Relaxed structures from a DFT study of interstitial O in a stack of amorphous ZrO2 between TiN(001) electrodes

They can include metastable forms and reference structures, such as a clean host or a free molecule. Learned potentials proposed many of the starting structures, and made any amorphous part.

A periodic cell (N65O104Ti65Zr52, net moment 0.9 μB), relaxed in r2SCAN:
286
Lattice="10.79 0 0 0 10.79 0 -0.0182 1.309 27.4217" pbc="T T T"
N 3.322 1.669 0.019
Ti 9.604 2.925 0.03
N 0.827 3.322 0.048
Ti 2.85 3.739 0.045
Ti 7.01 4.612 0.03
Ti 4.544 6.223 0.046
N 5.803 0.009 0.092
Ti 7.824 0.369 0.081
Ti 1.327 1.259 0.07
Ti 5.316 2.055 0.065
Ti 0.44 5.379 0.064
N 2.473 5.809 0.089
N 6.625 6.632 0.067
Ti 8.682 7.034 0.068
Ti 2.086 7.902 0.102
Ti 6.18 8.687 0.11
Ti 10.431 9.552 0.086
N 1.66 9.973 0.129
Ti 3.732 10.421 0.051
N 7.878 0.412 2.135
Ti 9.963 0.835 2.072
N 1.245 1.25 2.148
Ti 3.319 1.66 2.147
N 5.381 2.082 2.136
Ti 7.45 2.481 2.078
N 9.536 2.903 2.097
N 2.897 3.736 2.129
Ti 4.968 4.162 2.111
N 7.044 4.559 2.097
Ti 9.109 4.963 2.067
N 0.404 5.392 2.129
N 4.554 6.225 2.142
N 8.708 7.047 2.123
Ti 0.011 7.47 2.139
Ti 4.137 8.302 2.147
Ti 8.283 9.132 2.102
N 10.37 9.543 2.143
Ti 0.823 3.326 2.161
Ti 2.487 5.805 2.163
Ti 6.626 6.62 2.162
N 2.07 7.887 2.168
N 6.215 8.713 2.163
Ti 1.653 9.967 2.194
N 3.731 10.382 2.16
Ti 5.805 10.803 2.172
Ti 7.89 0.409 4.247
N 9.951 0.823 4.244
N 7.465 2.484 4.215
Ti 9.531 2.898 4.211
N 0.818 3.316 4.246
Ti 2.903 3.729 4.246
N 4.974 4.149 4.246
Ti 7.057 4.559 4.216
N 9.123 4.973 4.226
Ti 0.396 5.392 4.23
N 6.633 6.637 4.249
Ti 8.71 7.043 4.224
N 10.782 7.468 4.246
N 8.297 9.124 4.249
Ti 10.356 9.544 4.244
Ti 1.233 1.24 4.263
N 3.314 1.661 4.271
Ti 5.386 2.08 4.255
N 2.485 5.81 4.271
Ti 4.561 6.221 4.264
Ti 2.08 7.887 4.263
N 4.147 8.301 4.27
Ti 6.218 8.714 4.26
N 1.655 9.958 4.269
Ti 3.737 10.379 4.286
N 5.807 10.787 4.272
N 1.229 1.234 6.349
Ti 7.471 2.471 6.336
Ti 0.81 3.311 6.325
N 7.053 4.558 6.328
N 0.407 5.393 6.346
Ti 6.647 6.65 6.333
Ti 10.777 7.473 6.344
N 7.883 0.4 6.379
Ti 9.944 0.816 6.403
Ti 3.304 1.667 6.421
N 5.395 2.071 6.369
N 9.535 2.892 6.355
N 2.897 3.735 6.354
Ti 4.994 4.155 6.396
Ti 9.117 4.966 6.374
Ti 2.476 5.804 6.402
N 4.567 6.229 6.371
N 8.713 7.044 6.365
N 2.075 7.886 6.385
Ti 4.166 8.299 6.393
N 6.226 8.715 6.392
Ti 8.296 9.11 6.377
N 10.366 9.536 6.386
Ti 1.646 9.948 6.352
N 3.736 10.371 6.394
Ti 5.823 10.791 6.38
Ti 1.158 1.209 8.402
Ti 5.469 2.068 8.415
N 7.462 2.466 8.413
N 0.819 3.308 8.408
Ti 2.814 3.729 8.405
Ti 7.129 4.571 8.408
Ti 0.37 5.397 8.385
Ti 4.598 6.293 8.443
N 6.64 6.642 8.418
N 0 7.467 8.443
N 3.296 1.651 8.49
Ti 9.534 2.89 8.489
N 4.987 4.159 8.519
N 2.469 5.816 8.5
Ti 8.685 7.056 8.481
Ti 2.073 7.943 8.453
N 4.164 8.31 8.548
Ti 6.237 8.706 8.491
N 8.299 9.09 8.509
Ti 10.38 9.456 8.487
N 1.646 9.944 8.462
Ti 3.746 10.323 8.462
Ti 7.888 11.17 8.46
N 9.923 0.792 8.597
N 9.168 4.974 8.568
N 5.831 10.807 8.563
O 7.134 4.542 10.413
O 1.134 1.226 10.496
O 9.463 2.872 10.476
O 8.674 6.924 10.507
Zr 3.058 1.649 10.626
O 5.232 2.129 10.598
O 3.021 3.782 10.627
O 4.42 6.233 10.56
O 2.287 7.91 10.576
O 6.238 8.805 10.635
O 10.216 9.426 10.626
O 3.958 10.459 10.643
Zr 5.226 4.27 10.74
Zr 2.268 5.735 10.71
O 7.946 10.908 10.708
Zr 9.996 0.894 10.973
Zr 9.102 4.91 10.966
Zr 5.974 11.072 11.278
Zr 4.326 8.369 11.43
Zr 8.288 8.662 11.426
Zr 0.816 8.483 11.989
O 1.344 6.258 12.376
O 10.347 4.375 12.629
O 3.071 1.58 12.677
O 9.895 7.817 12.722
O 0.51 10.427 12.708
O 9.539 1.624 12.816
O 5.281 4.267 12.809
O 7.909 4.868 12.795
O 5.406 9.8 12.798
O 4.692 7.176 13.037
O 2.718 8.906 12.99
O 6.096 1.402 13.097
O 7.399 7.515 13.065
O 8.306 9.931 13.314
Zr 8.835 3.329 13.735
Zr 4.498 2.597 13.821
Zr 6.338 5.94 13.766
Zr 2.259 10.862 13.817
Zr 0.939 4.946 14.065
O 2.854 3.946 14.251
Zr 9.732 11.093 14.4
Zr 8.905 7.872 14.532
Zr 6.451 10.487 14.487
Zr 3.548 7.733 14.732
O 1.77 6.686 14.821
O 3.979 0.765 14.884
O 0.918 1.059 14.883
O 8.032 1.439 14.976
O 10.425 3.439 14.992
O 10.43 9.265 15.04
O 4.815 6.047 15.21
O 7.721 3.999 15.298
O 10.052 6.119 15.312
O 7.431 6.634 15.527
O 5.078 8.986 15.506
O 2.4 9.558 15.542
O 7.711 9.201 15.645
O 5.115 3.172 15.662
Zr 3.669 4.661 16.12
O 1.548 4.505 16.331
O 6.047 11.328 16.433
Zr 7.059 2.418 16.612
O 10.031 11.45 16.582
Zr 0.273 2.459 16.675
Zr 3.933 10.576 16.695
Zr 8.648 5.224 16.77
Zr 1 6.479 16.834
O 3.107 7.007 16.807
Zr 0.589 9.929 16.775
Zr 6.589 8.16 17.05
O 10.536 8.034 17.274
O 1.889 1.125 17.369
O 9.148 3.081 17.437
O 6.879 4.337 17.657
O 3.74 3.958 17.99
O 10.357 5.413 17.99
O 8.01 6.795 18.029
O 5.038 9.301 18.039
O 2.338 9.402 18.094
O 5.34 6.781 18.166
O 4.296 1.019 18.252
O 7.615 9.303 18.45
O 7.46 1.577 18.545
O 0.708 3.034 18.652
Zr 3.594 7.726 18.746
Zr 2.834 2.409 18.783
O 1.808 6.523 18.822
O 10.597 9.912 18.759
Zr 9.282 8.261 18.985
Zr 6.093 10.925 19.05
Zr 6.333 5.398 19.269
Zr 9.134 2.506 19.585
Zr 0.681 5.139 19.77
Zr 1.516 10.196 19.809
O 7.855 4.059 20.163
O 5.227 1.604 20.409
O 9.93 6.567 20.394
O 2.435 1.129 20.484
O 2.292 3.728 20.452
O 3.923 6.754 20.549
O 3.493 9.443 20.468
O 10.6 1.056 20.557
O 5.231 4.303 20.574
O 7.206 6.592 20.723
O 6.107 9.96 20.811
O 9.091 9.076 20.919
O 10.261 3.826 20.973
O 1.187 8.722 21.037
O 8.051 1.628 21.196
Zr 3.52 4.939 21.6
O 1.559 6.054 21.575
Zr 6.27 2.811 21.733
Zr 8.661 5.288 21.679
Zr 1.151 2.362 21.815
Zr 4.187 11.221 21.767
Zr 6.939 8.412 21.907
Zr 9.315 10.941 21.984
Zr 10.514 7.751 22.132
Zr 3.128 8.054 22.061
O 5.291 7.915 22.656
O 5.488 1.45 22.943
O 2.766 1.588 22.864
O 8.383 7.113 22.913
O 7.574 4.023 22.967
O 10.425 1.689 23.095
O 1.881 3.898 23.059
O 4.609 4 23.066
O 10.43 9.623 23.128
O 3.579 9.764 23.136
O 7.768 10.075 23.097
O 10.262 5.679 23.157
O 3.447 6.264 23.251
O 1.425 7.8 23.437
Zr 1.48 5.734 23.899
Zr 3.338 2.743 24.523
Zr 9.069 6.378 24.835
Zr 4.784 5.719 24.852
Zr 0.258 8.88 24.968
Zr 10.271 2.13 25.136
Zr 7.294 3.599 25.103
Zr 4.094 9.7 25.125
Zr 8.011 10.328 25.119
O 8.034 1.667 25.199
O 6.967 5.732 25.195
O 9.376 4.134 25.279
O 2.911 4.903 25.328
O 1.395 2.555 25.384
O 5.258 3.518 25.401
O 0.31 6.686 25.433
O 4.479 7.593 25.436
O 8.869 8.409 25.371
O 10.214 10.84 25.434
O 3.76 11.735 25.425
O 2.118 9.316 25.535
O 6.111 9.985 25.454
N 7.419 3.767 27.312
N 4.928 5.488 27.319
N 9.079 6.278 27.291
N 9.968 2.142 27.351
N 0.005 8.788 27.383
N 4.114 9.629 27.417
N 8.249 10.423 27.392
